Relaxed surfaces of Sc3Hf4N8 (C2/m)

Miller indices refer to the conventional cell with roughly a = 9.0 Å, b = 9.0 Å, c = 6.4 Å, beta = 134.6°. A slab's termination, or an adsorbate's site, needn't be the most stable one. Unless it was free, the lattice is the bulk crystal's, which may come from another functional.

A (001) slab (12 Hf, 24 N and 9 Sc atoms), relaxed in r2SCAN with the first 15 atoms held:
45
Lattice="6.3404 0 0 -0.0456 6.3402 0 0 0 26.4472" pbc="T T F"
N 3.107 0.064 12.048
Hf 1.574 1.586 12.048
Hf 4.745 1.586 12.048
N 0.042 3.107 12.048
N 3.099 3.121 12.025
Hf 1.552 4.756 12.048
N 0.05 0.05 12.072
N 1.551 1.562 14.199
Hf 0.001 0.001 14.311
Sc 3.171 0.001 14.311
N 4.755 1.576 14.311
Sc -0.022 3.171 14.311
Sc 3.149 3.171 14.311
N 1.542 4.766 14.311
N 4.746 4.78 14.422
Hf 4.766 1.53 7.592
N 3.221 3.244 7.627
N 6.262 3.291 7.56
Hf 4.706 4.74 7.599
Hf 1.496 4.777 7.592
N 3.246 6.286 7.56
N 6.228 6.273 7.602
N 4.735 1.586 9.726
N 1.551 4.746 9.726
N 4.693 4.727 9.653
Sc 3.159 0.004 9.786
Hf 3.127 3.149 9.761
Sc -0.019 3.159 9.786
Sc 6.294 6.339 9.807
N 1.593 1.604 9.914
Hf 4.76 1.579 16.552
N 3.194 3.217 16.645
N 6.253 3.241 16.612
Hf 1.544 4.772 16.552
Hf 4.726 4.761 16.561
N 3.196 6.276 16.612
N 6.248 6.293 16.596
N 4.731 1.604 18.73
Hf 3.097 3.119 18.721
N 1.57 4.742 18.73
Sc 3.153 0.02 18.767
Sc 0.062 0.063 18.756
Sc -0.003 3.153 18.767
N 4.695 4.729 18.844
N 1.607 1.618 19.103

A (010) slab (12 Hf, 24 N and 9 Sc atoms), relaxed in r2SCAN with the first 15 atoms held:
45
Lattice="6.357 0 0 -0.0815 6.3591 0 0 0 26.3389" pbc="T T F"
Hf 0 0 11.999
Hf 3.179 0 11.999
N 1.625 1.487 11.999
N 4.715 1.523 11.999
Sc 3.138 3.18 11.999
N 1.561 4.836 11.999
N 4.651 4.872 11.999
N 0 0 14.235
N 3.179 0 14.159
Sc 1.569 1.59 14.249
Hf 4.747 1.59 14.249
Hf 1.528 4.769 14.249
Sc 4.707 4.769 14.249
N -0.041 3.18 14.339
N 3.138 3.18 14.263
Sc 0 0 7.485
N 1.494 1.718 7.524
Hf -0.041 3.18 7.538
Hf 3.138 3.18 7.526
N 4.781 4.641 7.524
N 4.796 1.69 7.63
N 1.48 4.669 7.63
N -0.041 3.18 9.623
N 0 0 9.727
Sc 1.575 1.576 9.713
Hf 4.748 1.579 9.717
N 3.138 3.18 9.671
Hf 1.528 4.78 9.717
Sc 4.7 4.783 9.713
N 3.179 0 9.858
Sc 0 0 16.474
N 1.508 1.696 16.547
Hf -0.041 3.18 16.485
Hf 3.138 3.18 16.485
N 4.768 4.663 16.547
N 4.776 1.641 16.557
N 1.499 4.718 16.557
Hf 4.691 1.509 18.621
Hf 1.584 4.85 18.621
N 0 0 18.705
Sc 1.565 1.59 18.673
N 3.138 3.18 18.693
Sc 4.71 4.77 18.673
N -0.041 3.18 18.764
N 3.179 0 18.978

A (20-1) slab (12 Hf, 24 N and 9 Sc atoms), relaxed in r2SCAN with the first 15 atoms held:
45
Lattice="6.3811 0 0 -0.0358 6.381 0 0 0 26.2715" pbc="T T F"
N 1.578 1.584 12.037
Hf -0.017 3.189 12.037
Sc 3.174 3.189 12.037
N 1.553 4.801 11.967
N 4.77 4.794 12.037
Hf -0.034 6.38 12.037
Hf 3.156 6.38 12.037
N 4.795 1.577 12.107
N 6.304 0.077 14.237
N 3.256 0.062 14.271
Sc 1.588 1.593 14.271
Hf 4.779 1.593 14.271
N 3.254 3.11 14.304
N 6.301 3.124 14.271
Sc 4.761 4.784 14.271
N 4.749 1.623 7.349
N 1.59 4.765 7.527
Sc 6.367 0.014 7.648
N 1.601 1.609 7.574
N 4.745 4.771 7.574
Hf 3.242 0.049 7.686
Hf 6.314 3.138 7.686
Hf 3.187 3.176 7.677
N 0.039 3.245 9.731
N 3.098 3.265 9.701
N 3.1 6.323 9.731
Sc 1.574 1.585 9.81
Hf 1.561 4.793 9.813
Sc 4.769 4.798 9.81
N 0.047 6.299 9.765
N 4.764 1.608 16.416
N 1.601 1.599 16.542
N 4.755 4.771 16.542
Hf -0.012 3.184 16.571
Hf 3.193 3.171 16.589
N 1.594 4.76 16.625
Sc -0.035 6.38 16.57
Hf 3.161 6.375 16.571
N 0.079 3.278 18.625
N 3.067 6.284 18.625
N 3.078 3.284 18.66
Hf 1.575 4.779 18.744
N 0.078 6.268 18.686
Sc 1.556 1.566 18.787
Sc 4.788 4.817 18.787
